Relaxed structures: P21/c TaON(100) on I-42m Zr3GeO8(001)

1 cell of TaON(100) on 1 of Zr3GeO8(001), with [001] along [100]; the film is strained by −0.4% and −3.2% in the plane and +1.3% along its normal. The learned potential PET-MAD placed the film on the substrate, for up to three pairs of terminations. DFT then relaxed up to 6 Å on each side of the interface, with the rest of the substrate held and the rest of the film rigid, and the same atoms of each slab alone.

The interface (4 Ge, 16 N, 48 O, 16 Ta and 12 Zr atoms), relaxed in r2SCAN+rVV10:
96
Lattice="5.0088 0 0 0 5.0088 0 0 0 53.76" pbc="T T F"
O 1.334 1.342 6.974
O 3.663 3.671 6.973
Ge 2.499 2.505 7.68
Zr 5.003 0.002 7.91
O 3.58 1.425 8.641
O 1.418 3.585 8.642
O 0.961 0.966 9.576
O 4.038 4.044 9.575
Zr 2.501 0.003 10.466
Zr 5.007 2.507 10.466
O 3.478 1.532 11.396
O 1.53 3.48 11.395
O 1.069 1.069 12.158
O 3.94 3.94 12.158
Ge 0 0 13.095
Zr 2.504 2.504 13.095
O 3.94 1.069 14.032
O 1.069 3.94 14.032
O 1.519 1.519 14.757
O 3.49 3.49 14.757
Zr 2.504 0 15.709
Zr 0 2.504 15.709
O 4.023 0.986 16.661
O 0.986 4.023 16.661
O 1.435 1.435 17.386
O 3.573 3.573 17.386
Zr 0 0 18.323
Ge 2.504 2.504 18.323
O 3.573 1.435 19.26
O 1.435 3.573 19.26
O 0.986 0.986 19.984
O 4.023 4.023 19.984
Zr 2.504 0 20.936
Zr 0 2.504 20.936
O 3.498 1.512 21.898
O 1.52 3.491 21.904
O 1.052 1.035 22.57
O 3.974 3.952 22.592
Zr 2.516 2.508 23.524
Ge 0.014 5.003 23.562
O 3.959 1.012 24.562
O 1.03 3.969 24.598
O 1.518 1.537 25.018
O 3.475 3.465 25.112
Zr 4.992 2.409 26.088
Zr 2.459 4.999 26.08
O 0.741 0.69 27.114
O 3.343 1.544 27.101
O 1.394 3.348 27.471
O 3.878 3.965 27.601
Ta 2.96 2.577 28.773
Ta 0.434 4.698 28.783
N 1.671 1.125 29.555
N 4.174 1.136 29.573
N 1.71 3.682 30.043
N 4.212 3.573 30.089
Ta 2.949 0.089 30.849
Ta 0.451 2.163 30.854
O 4.664 0.692 31.975
O 2.161 1.561 31.972
O 0.41 3.206 32.614
O 2.91 4.061 32.614
Ta 2.127 2.607 33.736
Ta 4.628 4.654 33.739
N 0.825 1.105 34.491
N 3.33 1.16 34.49
N 3.434 3.606 35.041
N 0.931 3.659 35.042
Ta 2.138 0.106 35.795
Ta 4.638 2.155 35.796
O 3.825 0.725 36.923
O 1.324 1.542 36.921
O 4.638 3.219 37.563
O 2.141 4.042 37.559
Ta 1.33 2.607 38.686
Ta 3.831 4.654 38.688
N 0.028 1.105 39.44
N 2.533 1.16 39.44
N 2.637 3.606 39.991
N 0.134 3.659 39.992
Ta 1.341 0.106 40.745
Ta 3.841 2.155 40.746
O 3.037 0.7 41.85
O 0.534 1.562 41.849
O 3.841 3.224 42.525
O 1.338 4.046 42.523
Ta 0.512 2.655 43.649
Ta 3.018 4.612 43.652
N 4.237 1.097 44.287
N 1.734 1.165 44.289
N 1.81 3.625 45.025
N 4.315 3.645 45.024
Ta 0.529 0.222 45.639
Ta 3.034 2.038 45.641
O 1.89 1.011 46.797
O 4.395 1.253 46.796

The strained slab of P21/c TaON(100) alone (16 N, 16 O and 16 Ta atoms), relaxed in r2SCAN+rVV10:
48
Lattice="5.0088 0 0 0 5.0088 0 0 0 33.6" pbc="T T F"
O 1.501 3.403 7.269
O 4.006 3.854 7.269
Ta 2.977 2.725 8.405
Ta 0.473 4.533 8.405
N 1.682 1.087 9.023
N 4.187 1.162 9.022
N 4.255 3.605 9.759
N 1.751 3.653 9.76
Ta 2.966 0.135 10.397
Ta 0.46 2.114 10.398
O 4.668 0.706 11.517
O 2.164 1.543 11.517
O 0.425 3.192 12.185
O 2.93 4.068 12.186
Ta 2.142 2.604 13.294
Ta 4.642 4.651 13.296
N 0.84 1.102 14.048
N 3.345 1.157 14.047
N 3.449 3.602 14.599
N 0.946 3.656 14.6
Ta 2.153 0.103 15.353
Ta 4.652 2.151 15.354
O 3.84 0.722 16.481
O 1.339 1.539 16.479
O 4.653 3.215 17.121
O 2.156 4.038 17.116
Ta 1.345 2.604 18.243
Ta 3.845 4.651 18.246
N 0.043 1.102 18.998
N 2.548 1.157 18.997
N 2.652 3.602 19.549
N 0.149 3.656 19.549
Ta 1.356 0.103 20.302
Ta 3.855 2.151 20.303
O 3.052 0.696 21.407
O 0.549 1.559 21.407
O 3.856 3.221 22.082
O 1.353 4.042 22.081
Ta 0.527 2.651 23.206
Ta 3.032 4.609 23.209
N 4.252 1.093 23.845
N 1.748 1.162 23.846
N 1.825 3.621 24.582
N 4.33 3.642 24.581
Ta 0.544 0.218 25.196
Ta 3.049 2.034 25.198
O 1.905 1.007 26.354
O 4.41 1.249 26.354

The interface (4 Ge, 16 N, 48 O, 16 Ta and 12 Zr atoms), relaxed in r2SCAN+rVV10:
96
Lattice="5.0088 0 0 0 5.0088 0 0 0 53.76" pbc="T T F"
O 1.163 1.177 6.858
O 3.839 3.853 6.859
Zr 2.498 0.009 7.815
Zr 5.004 2.514 7.816
O 3.505 1.508 8.708
O 1.502 3.511 8.706
O 1.074 1.077 9.533
O 3.936 3.934 9.533
Ge 0 0 10.444
Zr 2.503 2.506 10.42
O 3.93 1.078 11.356
O 1.079 3.932 11.357
O 1.519 1.519 12.099
O 3.49 3.49 12.099
Zr 2.504 0 13.051
Zr 0 2.504 13.051
O 4.023 0.986 14.003
O 0.986 4.023 14.003
O 1.435 1.435 14.728
O 3.573 3.573 14.728
Zr 0 0 15.665
Ge 2.504 2.504 15.665
O 3.573 1.435 16.602
O 1.435 3.573 16.602
O 0.986 0.986 17.327
O 4.023 4.023 17.327
Zr 2.504 0 18.278
Zr 0 2.504 18.278
O 3.49 1.519 19.23
O 1.519 3.49 19.23
O 1.069 1.069 19.955
O 3.94 3.94 19.955
Ge 0 0 20.892
Zr 2.504 2.504 20.892
O 3.944 1.066 21.828
O 1.059 3.934 21.826
O 1.516 1.509 22.536
O 3.472 3.485 22.576
Zr 2.489 0 23.54
Zr 0.007 2.491 23.469
O 4.003 1.047 24.464
O 0.915 4.02 24.458
O 1.456 1.39 25.137
O 3.424 3.707 25.234
Zr 4.983 0.04 26.119
Ge 2.415 2.539 26.09
O 3.579 1.619 27.032
O 1.055 3.198 26.992
O 1.287 0.454 27.845
O 3.949 4.343 27.826
Ta 3.153 0.879 28.895
Ta 0.672 3.833 28.918
N 4.396 2.322 29.642
N 1.903 2.387 29.637
N 1.934 4.814 30.209
N 4.426 4.906 30.225
Ta 0.668 1.322 30.948
Ta 3.178 3.382 30.957
O 2.384 1.916 32.069
O 4.892 2.788 32.068
O 0.623 0.287 32.722
O 3.126 4.42 32.727
Ta 2.345 0.872 33.841
Ta 4.853 3.834 33.839
N 3.551 2.332 34.593
N 1.047 2.387 34.592
N 1.151 4.832 35.144
N 3.658 4.886 35.145
Ta 4.864 1.333 35.898
Ta 2.355 3.382 35.899
O 1.543 1.952 37.026
O 4.05 2.769 37.024
O 4.867 0.26 37.661
O 2.356 4.446 37.666
Ta 1.548 0.872 38.791
Ta 4.056 3.834 38.788
N 2.754 2.332 39.543
N 0.25 2.387 39.542
N 0.355 4.832 40.093
N 2.861 4.886 40.094
Ta 4.067 1.333 40.847
Ta 1.558 3.382 40.848
O 0.755 1.927 41.952
O 3.261 2.789 41.952
O 4.065 0.264 42.626
O 1.559 4.451 42.627
Ta 0.735 0.83 43.754
Ta 3.239 3.882 43.751
N 1.955 2.324 44.39
N 4.46 2.392 44.391
N 2.033 4.872 45.126
N 4.537 4.851 45.127
Ta 3.256 1.448 45.741
Ta 0.752 3.265 45.743
O 4.616 2.238 46.899
O 2.113 2.479 46.899
